Relaxed structures: SrZrAs2O8

In SrZrAs2O8, one As atom in 6 was replaced by P or Sn. All runs used one cell of 36 atoms, in which the atoms and the lattice relaxed.

SrZrAs2O8 (C2/m), relaxed in PBEsol:
{"group": "C2/m", "cell": {"a": 8.486, "b": 5.604, "c": 7.557, "beta": 91.7}, "sites": [["As", "4i", 0.1357, 0.5, 0.2704], ["O", "4i", 0.2107, 0.5, 0.0703], ["O", "4i", 0.2358, 0, 0.5541], ["O", "8j", 0.0211, 0.2498, 0.2934], ["Sr", "2a", 0, 0, 0], ["Zr", "2c", 0, 0, 0.5]]}

P substituting for As in SrZrAs2O8 (C2/m), 1 in 6, relaxed in PBEsol:
36
Lattice="-8.4611 -0.0054 0.0629 4.0141 -2.7742 7.5131 -0.2112 5.5488 7.5428" pbc="T T T"
O -2.531 0.283 0.527
As -3.163 0.021 2.041
O -8.31 1.361 2.292
O -4.194 1.366 2.312
O -2.061 -0.022 3.329
Zr -0.091 -0.022 3.796
Zr -4.356 2.786 3.839
O -2.368 2.788 4.209
O -6.592 -0.001 4.439
O -4.57 -1.266 5.206
O -4.595 1.271 5.29
O -0.346 1.396 5.348
O -0.329 -1.423 5.355
P -5.46 -0.013 5.483
As -1.315 2.805 5.537
O -5.933 -0.066 6.928
O -2.025 2.825 7.032
Sr -4.544 -2.541 7.524
Sr -4.473 2.506 7.55
Sr 0.023 -0.012 7.566
O 1.497 2.499 8.034
O -2.615 0.035 8.145
As 0.847 2.76 9.542
As -3.313 -0.017 9.648
O -4.257 4.106 9.669
O -0.044 4.215 9.668
O -4.359 1.34 9.803
O -0.181 1.412 9.823
O 1.934 2.819 10.838
O -2.35 -0.009 11.03
Zr -4.537 2.773 11.31
O -2.561 2.761 11.746
O 3.654 1.449 12.859
O -0.599 1.328 12.982
As -1.555 2.751 13.111
O -2.301 2.803 14.585

P substituting for As in SrZrAs2O8 (C2/m), 1 in 6, relaxed in r2SCAN:
36
Lattice="-8.4345 -0.0056 0.091 3.9766 -2.7742 7.5421 -0.2352 5.5529 7.5873" pbc="T T T"
O -2.538 0.265 0.563
As -3.171 0.02 2.07
O -8.299 1.366 2.332
O -4.193 1.358 2.341
O -2.079 -0.018 3.353
Zr -0.099 -0.025 3.812
Zr -4.354 2.78 3.876
O -2.362 2.791 4.255
O -6.561 0.003 4.462
O -4.575 -1.265 5.265
O -4.587 1.262 5.333
O -0.324 -1.435 5.369
O -0.35 1.4 5.369
P -5.457 -0.011 5.523
As -1.304 2.803 5.565
O -5.953 -0.05 6.951
O -1.995 2.822 7.061
Sr -4.546 -2.57 7.584
Sr -0.037 -0.013 7.605
Sr -4.469 2.506 7.612
O 1.456 2.531 8.104
O -2.685 0.061 8.217
As 0.802 2.761 9.604
As -3.365 -0.009 9.72
O -4.282 4.118 9.75
O -0.091 4.204 9.731
O -4.4 1.337 9.893
O -0.208 1.414 9.882
O 1.873 2.824 10.9
O -2.387 -0.004 11.079
Zr -4.564 2.785 11.396
O -2.582 2.767 11.836
O 3.618 1.438 12.913
O -0.635 1.333 13.051
As -1.569 2.757 13.183
O -2.297 2.831 14.657

P substituting for As in SrZrAs2O8 (C2/m), 1 in 6, relaxed in HSE06:
36
Lattice="-8.5478 -0.0004 0.0235 4.0924 -2.7752 7.6048 -0.1811 5.5438 7.614" pbc="T T T"
O -2.495 0.202 0.56
As -3.135 0.017 2.064
O -8.358 1.389 2.306
O -4.133 1.371 2.311
O -2.032 -0.023 3.33
Zr -0.074 -0.011 3.835
Zr -4.382 2.77 3.85
O -2.409 2.776 4.277
O -6.669 -0.003 4.476
O -4.647 -1.252 5.224
O -4.684 1.271 5.306
O -0.363 -1.421 5.384
O -0.359 1.418 5.369
P -5.536 -0.01 5.504
As -1.336 2.8 5.568
O -6.004 -0.066 6.937
O -2.036 2.781 7.053
Sr -4.52 -2.52 7.584
Sr 0.019 0.025 7.629
Sr -4.502 2.568 7.601
O -2.6 -0.013 8.233
O 1.548 2.521 8.154
As -3.284 -0.011 9.729
As 0.923 2.756 9.661
O -4.228 4.135 9.793
O 0.049 4.199 9.811
O -4.285 1.355 9.883
O -0.092 1.421 9.945
O 2.042 2.794 10.908
O -2.278 -0.014 11.059
Zr -4.538 2.782 11.404
O -2.58 2.76 11.899
O 3.689 1.436 12.979
O -0.576 1.346 13.052
As -1.529 2.748 13.207
O -2.245 2.763 14.683

Sn substituting for As in SrZrAs2O8 (C2/m), 1 in 6, spin-polarized, relaxed in PBEsol:
36
Lattice="-8.6408 0.038 -0.0179 4.1849 -2.8025 7.4289 -0.173 5.7244 7.4786" pbc="T T T"
O -2.425 0.215 0.484
As -3.116 0.125 2.04
O -8.508 1.499 2.144
O -4.197 1.431 2.226
O -2.07 0.078 3.339
Zr -0.003 0.041 3.691
Zr -4.471 2.859 3.788
O -6.762 0.109 4.109
O -2.441 2.872 4.116
O -0.284 -1.36 5.261
O -0.452 1.378 5.327
O -4.575 -1.661 5.37
O -4.684 1.67 5.438
As -1.316 2.852 5.372
Sn -5.612 -0.041 5.656
O -1.905 3.155 6.911
O 2.089 -0.193 7.404
Sr -4.422 3.109 7.444
Sr -0.071 5.272 7.406
Sr -0.429 -0.043 7.478
O -2.857 0.159 7.758
O -6.982 3.04 7.931
As -3.41 0.122 9.327
As 1.026 2.867 9.493
O -4.328 1.547 9.559
O 0.074 1.463 9.624
O -4.198 4.392 9.598
O 0.002 4.245 9.717
O -2.186 0.118 10.509
O 2.158 2.924 10.745
Zr -4.493 2.941 11.167
O -2.481 2.945 11.516
O -4.63 1.34 12.5
O -0.438 1.583 12.652
As -1.433 2.968 12.839
O -2.082 2.938 14.373

Sn substituting for As in SrZrAs2O8 (C2/m), 1 in 6, spin-polarized, relaxed in HSE06:
36
Lattice="-8.6809 0.0125 0.0186 4.1643 -2.8494 7.5065 -0.1888 5.6963 7.5193" pbc="T T T"
O -2.566 -0.047 0.558
As -3.179 0.03 2.096
O -4.166 1.402 2.271
O -8.549 1.493 2.251
O -2.08 0.021 3.34
Zr -0.041 0.01 3.725
O -6.833 0.056 4.163
O -2.437 2.839 4.177
O -0.368 -1.388 5.301
O -0.456 1.347 5.351
As -1.319 2.801 5.418
O -4.689 -1.704 5.484
O -4.692 1.701 5.458
Sn -5.578 -0.003 5.598
O -1.908 3.027 6.948
O 2.115 -0.007 7.335
Sr -4.41 3.234 7.519
Sr -0.119 5.255 7.471
Sr -0.519 -0.121 7.551
O -2.921 0.009 7.914
O -6.998 2.975 8.073
As -3.454 0.036 9.477
As 1.015 2.818 9.563
O 0.077 1.414 9.681
O -4.333 1.469 9.698
O 0.002 4.181 9.787
O -4.353 4.348 9.849
O -2.2 0.043 10.606
O 2.103 2.823 10.835
Zr -0.281 0.027 11.285
Zr -4.597 2.83 11.308
O -2.591 2.873 11.684
O 3.935 1.231 12.656
O -0.477 1.559 12.708
As -1.489 2.901 12.937
O -2.095 2.828 14.474
